Relaxed structures from a DFT study of a vacancy of O at the head-to-tail 90° domain wall on (101) in tetragonal PbTiO3

They can include metastable forms and reference structures, such as a clean host or a free molecule. Learned potentials proposed many of the starting structures, and made any amorphous part.

The defect with the wall at one place (O155Pb52Ti52, charge +2), relaxed in r2SCAN+rVV10:
259
Lattice="5.7218 7.7498 0 -5.7218 7.7498 0 3.587 -0.0001 37.0891" pbc="T T T"
O -4.155 5.815 0.413
O 1.567 5.814 0.415
O -4.155 9.686 0.413
O 1.567 9.688 0.415
O -1.287 1.939 0.476
O -1.287 5.813 0.475
O -1.287 9.688 0.475
O -1.287 13.562 0.476
O 0.159 3.876 1.843
O 0.158 7.751 1.844
O 5.879 7.751 1.844
O 0.159 11.626 1.844
Ti -0.028 1.938 2.112
Ti -0.027 5.813 2.112
Ti -0.027 9.688 2.112
Ti -0.028 13.563 2.112
Pb 2.74 3.876 2.245
Pb -2.982 7.751 2.245
Pb 2.74 7.75 2.244
Pb 2.74 11.626 2.245
O 1.505 1.938 3.288
O -1.353 5.813 3.299
O 1.505 5.813 3.289
O 4.368 5.813 3.299
O -1.353 9.688 3.299
O 1.505 9.688 3.289
O 4.368 9.689 3.299
O 1.505 13.563 3.288
O 2.819 3.875 4.709
O -2.902 7.751 4.708
O 2.819 7.751 4.709
O 2.819 11.626 4.709
Ti -3.155 5.813 4.977
Ti 2.567 5.813 4.977
Ti -3.155 9.688 4.977
Ti 2.567 9.688 4.977
Pb -0.41 3.876 5.084
Pb -0.41 7.75 5.084
Pb 5.312 7.75 5.084
Pb -0.41 11.625 5.084
O 1.259 1.938 6.159
O -1.596 5.813 6.153
O 1.259 5.813 6.159
O 4.126 5.813 6.153
O -1.596 9.688 6.153
O 1.259 9.688 6.159
O 4.126 9.688 6.153
O 1.259 13.563 6.159
O -0.29 3.876 7.581
O -0.29 7.75 7.581
O 5.432 7.75 7.581
O -0.29 11.625 7.581
Ti -0.554 1.938 7.832
Ti -0.554 5.813 7.832
Ti -0.554 9.688 7.832
Ti -0.554 13.563 7.832
Pb 2.186 3.876 7.94
Pb -3.536 7.75 7.94
Pb 2.186 7.75 7.939
Pb 2.186 11.625 7.94
O 1.019 1.938 9.014
O -1.856 5.813 9.023
O 1.019 5.813 9.013
O 3.866 5.813 9.022
O -1.856 9.688 9.023
O 1.019 9.688 9.013
O 3.866 9.688 9.022
O 1.019 13.563 9.014
O 2.327 3.875 10.443
O -3.395 7.75 10.442
O 2.328 7.75 10.442
O 2.327 11.626 10.443
Ti 2.074 1.938 10.684
Ti 2.074 5.813 10.683
Ti 2.074 9.688 10.683
Ti 2.074 13.563 10.683
Pb -0.916 3.877 10.779
Pb -0.917 7.75 10.781
Pb 4.805 7.75 10.778
Pb -0.916 11.624 10.779
O 0.769 1.938 11.885
O -2.077 5.814 11.868
O 0.77 5.813 11.885
O 3.646 5.813 11.865
O -2.077 9.687 11.868
O 0.77 9.688 11.885
O 3.646 9.688 11.865
O 0.769 13.563 11.885
O -0.75 3.876 13.277
O -0.751 7.75 13.281
O 4.969 7.75 13.279
O -0.75 11.625 13.277
Ti -0.943 5.813 13.53
Ti 4.779 5.812 13.525
Ti -0.943 9.688 13.53
Ti 4.779 9.689 13.525
Pb 1.794 3.873 13.588
Pb -3.926 7.75 13.588
Pb 1.794 7.75 13.588
Pb 1.794 11.628 13.588
O 0.571 1.938 14.686
O -2.295 5.81 14.747
O 0.572 5.812 14.688
O 3.425 5.808 14.741
O -2.295 9.69 14.747
O 0.572 9.689 14.688
O 3.425 9.692 14.741
O 0.571 13.563 14.686
O 1.951 3.874 16.116
O -3.766 7.75 16.104
O 1.957 7.75 16.103
O 1.952 11.627 16.116
Ti 2.155 1.936 16.333
Ti 2.154 5.812 16.325
Ti 2.155 9.689 16.325
Ti 2.156 13.565 16.333
Pb -0.598 3.871 16.414
Pb -0.597 7.751 16.425
Pb 5.128 7.75 16.408
Pb -0.597 11.63 16.414
O 0.591 1.929 17.522
O 0.593 5.826 17.527
O 0.593 9.675 17.527
O 0.591 13.571 17.522
O -2.269 5.821 17.564
O 3.457 5.812 17.55
O -2.269 9.68 17.565
O 3.457 9.689 17.55
O -0.754 3.878 18.924
O -0.754 11.622 18.924
O -0.765 7.75 18.982
O 4.956 7.75 18.953
Ti -0.503 5.799 19.15
Ti 5.205 5.815 19.146
Ti 5.205 9.685 19.146
Pb 2.496 7.75 19.236
Ti -0.503 9.701 19.15
Pb 2.488 3.864 19.27
Pb -3.23 7.75 19.282
Pb 2.488 11.636 19.27
O 0.764 1.967 20.378
O -2.072 5.781 20.392
O 0.779 5.793 20.382
O 3.645 5.776 20.369
O -2.072 9.72 20.393
O 0.779 9.707 20.382
O 3.645 9.725 20.368
O 0.764 13.533 20.378
O 2.331 7.75 21.698
O -3.365 7.75 21.779
O 2.301 3.882 21.865
Pb -0.138 7.75 21.904
O 2.301 11.619 21.864
Pb -0.126 3.761 22.004
Ti 2.577 5.827 22.021
Ti 2.577 9.674 22.021
Pb -0.126 11.739 22.004
Ti 2.65 1.924 22.074
Pb 5.591 7.75 22.084
Ti 2.65 13.576 22.074
O 1.024 1.908 23.194
O 3.879 5.834 23.207
O 0.974 6.004 23.244
O 0.974 9.498 23.243
O 3.879 9.666 23.207
O 1.024 13.593 23.194
O -1.764 5.902 23.268
O -1.764 9.599 23.268
O -0.244 3.82 24.616
O 5.449 7.75 24.617
O -0.244 11.681 24.616
Ti -0.075 5.593 24.811
Ti -0.076 9.908 24.811
Ti 5.696 5.879 24.887
Ti 5.696 9.622 24.887
Pb 2.87 3.959 25.027
Pb -2.931 7.751 25.035
Pb 2.889 7.75 25
Pb 2.87 11.542 25.026
O 1.308 1.905 26.04
O 1.275 5.811 25.97
O 4.138 5.816 26.029
O -1.513 5.987 25.992
O -1.514 9.515 25.992
O 1.275 9.689 25.97
O 4.138 9.685 26.029
O 1.309 13.596 26.04
O 2.905 3.853 27.41
O 2.905 11.648 27.409
O -2.903 7.751 27.484
O 2.866 7.75 27.473
Ti 3.115 1.926 27.742
Ti 3.115 13.575 27.742
Ti 3.119 5.82 27.759
Ti 3.119 9.681 27.759
Pb 0.358 3.868 27.921
Pb 0.349 7.751 27.874
Pb 6.076 7.751 27.933
Pb 0.358 11.633 27.921
O 1.579 1.958 28.919
O -1.277 5.822 28.889
O 1.57 5.781 28.896
O 4.44 5.807 28.914
O -1.277 9.679 28.889
O 1.57 9.721 28.896
O 4.44 9.694 28.913
O 1.579 13.543 28.919
O 0.273 3.877 30.343
O 0.299 7.751 30.309
O 6.019 7.751 30.345
O 0.273 11.624 30.343
Ti 0.525 5.817 30.631
Ti 6.253 5.81 30.645
Ti 0.525 9.684 30.631
Ti 6.253 9.691 30.645
Pb 3.497 3.876 30.774
Pb -2.225 7.751 30.768
Pb 3.495 7.751 30.783
Pb 3.497 11.625 30.774
O 1.852 1.943 31.801
O -1.024 5.825 31.784
O 1.849 5.817 31.785
O 4.698 5.817 31.794
O -1.024 9.676 31.784
O 1.849 9.685 31.785
O 4.698 9.685 31.794
O 1.852 13.558 31.801
O 3.407 3.876 33.215
O -2.326 7.751 33.219
O 3.401 7.751 33.221
O 3.407 11.626 33.215
Ti 3.633 1.937 33.509
Ti 3.637 5.813 33.513
Ti 3.638 9.689 33.513
Ti 3.633 13.564 33.509
Pb 0.893 3.878 33.637
Pb 0.892 7.751 33.636
Pb 6.616 7.751 33.638
Pb 0.893 11.623 33.637
O 2.086 1.941 34.667
O -0.763 5.815 34.674
O 2.085 5.811 34.665
O 4.96 5.813 34.68
O -0.763 9.686 34.674
O 2.085 9.691 34.665
O 4.96 9.689 34.68
O 2.086 13.56 34.667
O 0.764 3.877 36.081
O 0.768 7.751 36.077
O 6.489 7.751 36.08
O 0.764 11.625 36.081
Ti 0.941 5.813 36.377
Ti 6.662 5.813 36.377
Ti 0.941 9.688 36.377
Ti 6.662 9.688 36.377
Pb 3.915 3.874 36.47
Pb -1.807 7.75 36.469
Pb 3.915 7.751 36.471
Pb 3.915 11.627 36.47

The defect with the wall at one place (O155Pb52Ti52, charge +2), relaxed in r2SCAN+rVV10:
259
Lattice="5.7218 7.7498 0 -5.7218 7.7498 0 2.1353 -0.0001 37.0891" pbc="T T T"
O 1.102 1.938 0.417
O 1.101 5.812 0.419
O 1.101 9.689 0.419
O 1.102 13.562 0.417
O -1.753 5.808 0.473
O 3.967 5.81 0.48
O -1.753 9.693 0.474
O 3.967 9.691 0.48
O -0.281 3.874 1.849
O -0.288 7.75 1.835
O 5.436 7.75 1.835
O -0.281 11.626 1.849
Ti -0.487 1.935 2.067
Pb 2.265 3.871 2.147
Ti -0.487 5.812 2.058
Pb -3.46 7.75 2.141
Ti -0.487 9.689 2.058
Pb 2.265 11.629 2.147
Ti -0.487 13.565 2.067
Pb 2.265 7.75 2.158
O 1.077 1.928 3.255
O -1.789 5.812 3.283
O 1.075 5.827 3.26
O 3.938 5.822 3.298
O -1.789 9.689 3.284
O 1.075 9.674 3.261
O 3.938 9.679 3.298
O 1.077 13.572 3.255
O 2.418 3.878 4.657
O -3.291 7.75 4.688
O 2.428 7.75 4.718
O 2.418 11.622 4.657
Ti -3.542 5.815 4.881
Ti 2.165 5.799 4.885
Ti -3.542 9.685 4.881
Ti 2.165 9.702 4.886
Pb -0.825 3.863 5.004
Pb -0.833 7.75 4.969
Pb 4.892 7.75 5.017
Pb -0.826 11.637 5.005
O 0.898 1.967 6.112
O -1.983 5.774 6.103
O 0.882 5.791 6.116
O 3.733 5.78 6.129
O -1.983 9.726 6.103
O 0.882 9.709 6.116
O 3.733 9.721 6.128
O 0.898 13.533 6.112
O -0.673 7.75 7.433
O 5.023 7.75 7.516
O -0.642 3.881 7.602
Pb 1.796 7.751 7.639
O -0.642 11.62 7.603
Pb 1.783 3.761 7.74
Pb 1.783 11.74 7.741
Ti -0.919 5.827 7.757
Ti 4.729 5.827 7.811
Pb -3.933 7.751 7.82
Ti -0.919 9.674 7.757
Ti 4.729 9.674 7.811
O 0.633 1.908 8.931
O -2.221 5.835 8.942
O -2.221 9.665 8.942
O 0.633 13.594 8.931
O 3.421 5.904 9.005
O 0.684 6.004 8.979
O 0.683 9.496 8.979
O 3.421 9.598 9.005
O 1.9 3.821 10.353
O -3.792 7.751 10.356
O 1.9 11.681 10.353
Ti 1.733 5.594 10.547
Ti 1.732 9.908 10.547
Ti 1.682 1.873 10.624
Ti 1.682 13.629 10.624
Pb -1.232 7.751 10.736
Pb -1.214 3.96 10.763
Pb 4.587 7.751 10.772
Pb -1.214 11.542 10.763
O 0.382 5.813 11.705
O 3.171 5.986 11.729
O 3.17 9.515 11.729
O 0.382 9.688 11.706
O 0.348 1.906 11.778
O -2.481 5.816 11.766
O -2.481 9.686 11.766
O 0.348 13.596 11.778
O -1.246 3.854 13.146
O -1.246 11.648 13.146
O -1.208 7.751 13.209
O 4.562 7.751 13.222
Ti -1.459 5.82 13.495
Ti 4.268 5.826 13.479
Ti -1.459 9.681 13.495
Ti 4.268 9.676 13.479
Pb 1.311 7.751 13.608
Pb 1.303 3.869 13.656
Pb -4.415 7.751 13.669
Pb 1.303 11.633 13.656
O 0.091 5.781 14.632
O 2.938 5.822 14.626
O 0.091 9.721 14.632
O 2.938 9.679 14.626
O 0.082 1.959 14.655
O -2.779 5.808 14.65
O -2.779 9.694 14.65
O 0.082 13.543 14.655
O 1.367 7.751 16.043
O 1.393 3.878 16.078
O -4.355 7.751 16.08
O 1.393 11.624 16.078
Ti 1.137 1.942 16.38
Ti 1.143 5.817 16.365
Ti 1.143 9.684 16.365
Ti 1.137 13.56 16.38
Pb -1.829 3.876 16.508
Pb -1.827 7.751 16.517
Pb 3.894 7.751 16.502
Pb -1.829 11.626 16.508
O -0.184 1.944 17.536
O -3.03 5.817 17.529
O -0.181 5.817 17.52
O 2.693 5.826 17.518
O -3.03 9.685 17.529
O -0.181 9.684 17.52
O 2.693 9.676 17.518
O -0.184 13.558 17.536
O -1.734 3.876 18.947
O -1.734 11.626 18.947
O -1.728 7.751 18.954
O 3.999 7.751 18.952
Ti -1.963 5.813 19.246
Ti 3.764 5.815 19.241
Ti -1.963 9.689 19.246
Ti 3.764 9.687 19.241
Pb 0.782 3.878 19.369
Pb 0.783 7.751 19.368
Pb 6.503 7.751 19.37
Pb 0.782 11.623 19.369
O 2.437 1.939 20.413
O -0.41 5.81 20.397
O 2.438 5.815 20.407
O 5.311 5.81 20.399
O -0.41 9.691 20.397
O 2.438 9.686 20.407
O 5.311 9.692 20.399
O 2.437 13.562 20.413
O 0.914 3.877 21.812
O 0.91 7.751 21.809
O 6.632 7.751 21.811
O 0.914 11.625 21.812
Ti 0.739 1.939 22.108
Ti 0.738 5.813 22.108
Ti 0.738 9.688 22.108
Ti 0.739 13.563 22.108
Pb 3.486 3.877 22.202
Pb -2.236 7.751 22.203
Pb 3.486 7.751 22.201
Pb 3.486 11.624 22.202
O 2.247 1.938 23.236
O 2.248 5.815 23.234
O 2.247 9.686 23.234
O 2.247 13.564 23.236
O -0.621 5.813 23.296
O 5.102 5.812 23.296
O -0.621 9.688 23.296
O 5.101 9.689 23.296
O 3.656 3.876 24.663
O -2.065 7.751 24.664
O 3.658 7.751 24.664
O 3.656 11.625 24.663
Ti -1.882 5.813 24.932
Ti 3.84 5.813 24.932
Ti -1.882 9.688 24.932
Ti 3.84 9.688 24.932
Pb 1.071 3.876 25.065
Pb 1.071 7.751 25.064
Pb 6.793 7.751 25.064
Pb 1.071 11.626 25.065
O 2.308 1.938 26.109
O -0.555 5.813 26.118
O 2.308 5.813 26.108
O 5.167 5.813 26.119
O -0.555 9.689 26.118
O 2.308 9.688 26.108
O 5.167 9.689 26.119
O 2.308 13.563 26.109
O 0.994 3.876 27.528
O 0.994 7.751 27.528
O 6.716 7.751 27.528
O 0.994 11.626 27.528
Ti 1.246 1.938 27.796
Ti 1.246 5.813 27.796
Ti 1.246 9.688 27.796
Ti 1.246 13.563 27.796
Pb 4.223 3.876 27.904
Pb -1.499 7.75 27.904
Pb 4.223 7.75 27.904
Pb 4.223 11.625 27.904
O 2.554 1.938 28.978
O -0.313 5.813 28.972
O 2.553 5.813 28.978
O 5.409 5.813 28.973
O -0.313 9.688 28.972
O 2.553 9.688 28.978
O 5.409 9.688 28.973
O 2.553 13.563 28.978
O 4.102 3.876 30.4
O -1.62 7.75 30.4
O 4.102 7.75 30.4
O 4.102 11.625 30.4
Ti -1.356 5.813 30.652
Ti 4.366 5.813 30.652
Ti -1.356 9.688 30.652
Ti 4.366 9.688 30.652
Pb 1.627 3.875 30.759
Pb 1.627 7.75 30.759
Pb 7.349 7.75 30.76
Pb 1.627 11.625 30.759
O 2.793 1.938 31.834
O -0.053 5.813 31.842
O 2.793 5.813 31.833
O 5.668 5.813 31.843
O -0.053 9.688 31.842
O 2.793 9.688 31.833
O 5.668 9.688 31.843
O 2.793 13.563 31.834
O 1.484 3.875 33.263
O 1.483 7.75 33.261
O 7.206 7.75 33.262
O 1.484 11.626 33.263
Ti 1.738 1.938 33.504
Ti 1.737 5.813 33.503
Ti 1.737 9.688 33.503
Ti 1.738 13.563 33.504
Pb 4.728 3.877 33.599
Pb -0.993 7.75 33.598
Pb 4.729 7.75 33.601
Pb 4.728 11.624 33.599
O 3.042 1.938 34.706
O 0.165 5.812 34.685
O 3.041 5.813 34.706
O 5.888 5.814 34.688
O 0.165 9.688 34.685
O 3.041 9.687 34.706
O 5.888 9.687 34.688
O 3.042 13.563 34.706
O 4.559 3.876 36.097
O -1.16 7.75 36.099
O 4.56 7.75 36.102
O 4.559 11.625 36.097
Ti -0.97 5.812 36.345
Ti -0.97 9.688 36.345
Pb 2.016 3.873 36.409
Ti 4.752 5.813 36.35
Pb 7.736 7.75 36.409
Pb 2.016 7.75 36.409
Ti 4.752 9.688 36.35
Pb 2.016 11.627 36.409

The defect with the wall at one place (O155Pb52Ti52, charge +2), relaxed in r2SCAN+rVV10:
259
Lattice="5.7218 7.7498 0 -5.7218 7.7498 0 3.587 -0.0001 37.0891" pbc="T T T"
O -4.188 5.813 0.428
O 1.534 5.813 0.428
O -4.188 9.688 0.428
O 1.534 9.688 0.428
O -1.322 1.938 0.489
O -1.322 5.813 0.488
O -1.322 9.688 0.488
O -1.322 13.563 0.489
O 0.128 3.876 1.856
O 0.128 7.751 1.856
O 5.85 7.751 1.856
O 0.128 11.626 1.856
Ti -0.063 1.938 2.103
Ti -0.064 5.813 2.103
Ti -0.064 9.688 2.103
Ti -0.063 13.563 2.103
Pb 2.701 3.876 2.225
Pb -3.021 7.751 2.224
Pb 2.701 7.751 2.225
Pb 2.701 11.626 2.225
O 1.475 1.939 3.291
O -1.382 5.813 3.305
O 1.475 5.813 3.292
O 4.34 5.814 3.305
O -1.382 9.688 3.305
O 1.475 9.689 3.292
O 4.34 9.688 3.305
O 1.475 13.562 3.291
O 2.793 3.876 4.713
O -2.93 7.751 4.711
O 2.791 7.751 4.711
O 2.793 11.625 4.713
Ti -3.192 5.813 4.961
Ti 2.529 5.813 4.962
Ti -3.192 9.688 4.961
Ti 2.529 9.688 4.962
Pb -0.45 3.875 5.054
Pb -0.451 7.751 5.053
Pb 5.271 7.751 5.054
Pb -0.45 11.626 5.054
O -1.625 5.815 6.147
O 4.096 5.815 6.148
O -1.625 9.687 6.147
O 4.096 9.687 6.148
O 1.231 1.939 6.157
O 1.23 5.812 6.158
O 1.23 9.689 6.158
O 1.231 13.563 6.157
O -0.317 3.876 7.576
O -0.314 7.751 7.581
O 5.408 7.751 7.581
O -0.317 11.626 7.577
Ti -0.589 1.938 7.809
Ti -0.588 5.813 7.808
Ti -0.588 9.689 7.808
Ti -0.589 13.563 7.809
Pb 2.147 3.878 7.907
Pb -3.574 7.751 7.907
Pb 2.148 7.751 7.91
Pb 2.147 11.624 7.907
O 0.991 1.944 9.005
O -1.883 5.813 9.012
O 0.99 5.809 9.007
O 3.839 5.814 9.014
O -1.883 9.688 9.012
O 0.99 9.692 9.007
O 3.839 9.688 9.014
O 0.991 13.558 9.005
O 2.306 3.876 10.442
O -3.422 7.751 10.427
O 2.3 7.751 10.428
O 2.306 11.625 10.442
Ti 2.038 1.94 10.656
Pb -0.948 3.877 10.733
Ti 2.04 5.815 10.662
Pb -0.949 7.75 10.726
Pb 4.77 7.751 10.745
Ti 2.041 9.686 10.662
Pb -0.948 11.624 10.733
Ti 2.038 13.562 10.656
O -2.099 5.825 11.843
O -2.099 9.676 11.843
O 0.742 1.934 11.874
O 0.745 5.817 11.878
O 3.621 5.826 11.851
O 0.745 9.684 11.878
O 3.621 9.676 11.851
O 0.742 13.568 11.874
O -0.78 3.874 13.244
O -0.78 11.627 13.244
O -0.765 7.751 13.282
O 4.957 7.751 13.3
Ti -0.961 5.817 13.479
Ti 4.772 5.795 13.484
Pb -3.904 7.75 13.525
Ti -0.961 9.683 13.479
Ti 4.772 9.705 13.484
Pb 1.816 3.889 13.57
Pb 1.796 7.75 13.575
Pb 1.816 11.611 13.57
O 0.551 1.961 14.674
O -2.311 5.775 14.706
O 0.538 5.771 14.679
O 3.412 5.788 14.721
O -2.311 9.726 14.706
O 0.538 9.731 14.679
O 3.412 9.713 14.721
O 0.551 13.541 14.674
O -3.753 7.75 15.993
O 1.972 7.751 16.052
O 1.945 3.877 16.153
Pb 5.138 7.75 16.18
O 1.945 11.624 16.153
Ti 2.131 1.922 16.317
Pb -0.563 4.017 16.28
Pb -0.564 11.483 16.28
Ti 2.132 13.578 16.318
Ti 2.212 5.829 16.358
Pb -0.586 7.75 16.384
Ti 2.212 9.672 16.358
O 0.564 1.762 17.526
O -2.265 5.836 17.504
O 0.617 5.844 17.492
O -2.265 9.664 17.503
O 0.617 9.657 17.492
O 0.564 13.74 17.526
O 3.534 5.931 17.562
O 3.534 9.57 17.562
O -0.695 3.929 18.897
O -0.714 7.75 18.901
O -0.695 11.572 18.897
Ti 5.172 5.595 19.083
Ti 5.172 9.905 19.083
Ti -0.494 5.877 19.177
Ti -0.494 9.624 19.177
Pb 2.401 3.79 19.311
Pb -3.304 7.75 19.284
Pb 2.325 7.75 19.314
Pb 2.401 11.71 19.311
O 0.8 1.919 20.244
O 0.8 13.581 20.244
O -2.044 5.816 20.32
O 0.839 5.841 20.333
O 3.738 5.969 20.278
O 3.738 9.531 20.278
O -2.044 9.685 20.32
O 0.839 9.66 20.333
O 2.422 3.891 21.694
O 2.423 11.61 21.694
O -3.329 7.75 21.757
O 2.349 7.75 21.768
Ti 2.64 1.93 22.047
Ti 2.633 5.823 22.024
Ti 2.633 9.677 22.024
Ti 2.641 13.571 22.047
Pb -0.124 3.879 22.203
Pb -0.124 7.75 22.217
Pb 5.589 7.75 22.152
Pb -0.124 11.621 22.203
O 1.089 1.966 23.18
O -1.762 5.807 23.203
O 1.098 5.793 23.203
O 3.961 5.818 23.173
O -1.762 9.694 23.203
O 1.098 9.708 23.203
O 3.961 9.682 23.173
O 1.089 13.534 23.18
O -0.213 3.873 24.626
O -0.189 7.75 24.629
O 5.53 7.75 24.593
O -0.213 11.628 24.626
Ti 0.042 5.809 24.927
Ti 5.758 5.818 24.913
Ti 0.042 9.691 24.927
Ti 5.758 9.683 24.913
Pb 3.005 3.876 25.059
Pb -2.718 7.75 25.069
Pb 3.004 7.75 25.051
Pb 3.005 11.624 25.059
O 1.358 1.933 26.069
O -1.512 5.815 26.079
O 1.36 5.807 26.085
O 4.208 5.824 26.068
O -1.512 9.685 26.079
O 1.361 9.693 26.085
O 4.208 9.676 26.068
O 1.358 13.568 26.069
O 2.913 3.876 27.498
O -2.813 7.75 27.505
O 2.903 7.75 27.501
O 2.913 11.625 27.498
Ti 3.153 1.939 27.794
Ti 3.148 5.814 27.789
Ti 3.148 9.686 27.789
Ti 3.153 13.562 27.794
Pb 0.399 3.873 27.926
Pb 0.4 7.75 27.927
Pb 6.12 7.75 27.926
Pb 0.399 11.628 27.926
O 1.595 1.94 28.951
O -1.254 5.812 28.96
O 1.595 5.811 28.953
O 4.466 5.815 28.953
O -1.254 9.689 28.96
O 1.595 9.69 28.953
O 4.466 9.686 28.953
O 1.595 13.561 28.951
O 0.288 3.875 30.378
O 0.29 7.75 30.378
O 6.012 7.75 30.375
O 0.288 11.626 30.378
Ti 0.533 5.812 30.659
Ti 6.255 5.813 30.659
Ti 0.533 9.688 30.659
Ti 6.255 9.688 30.659
Pb 3.509 3.877 30.784
Pb -2.212 7.75 30.785
Pb 3.508 7.75 30.783
Pb 3.509 11.624 30.784
O 1.847 1.938 31.829
O -1.027 5.813 31.825
O 1.847 5.812 31.83
O 4.694 5.814 31.823
O -1.027 9.688 31.825
O 1.847 9.688 31.83
O 4.694 9.687 31.823
O 1.847 13.563 31.829
O 3.383 3.876 33.248
O -2.339 7.75 33.249
O 3.382 7.75 33.248
O 3.383 11.625 33.248
Ti 3.621 1.938 33.521
Ti 3.62 5.813 33.521
Ti 3.62 9.688 33.521
Ti 3.621 13.563 33.521
Pb 0.885 3.876 33.634
Pb 0.885 7.75 33.633
Pb 6.607 7.75 33.634
Pb 0.885 11.625 33.634
O 2.059 1.938 34.687
O -0.788 5.813 34.704
O 2.059 5.813 34.687
O 4.933 5.813 34.704
O -0.788 9.688 34.704
O 2.059 9.688 34.687
O 4.933 9.688 34.704
O 2.059 13.563 34.687
O 0.729 3.875 36.099
O 0.729 7.75 36.098
O 6.451 7.75 36.098
O 0.729 11.625 36.099
Ti 0.913 5.813 36.377
Ti 6.635 5.813 36.377
Ti 0.913 9.688 36.377
Ti 6.635 9.688 36.377
Pb 3.898 3.876 36.457
Pb -1.824 7.751 36.457
Pb 3.898 7.751 36.457
Pb 3.898 11.625 36.457
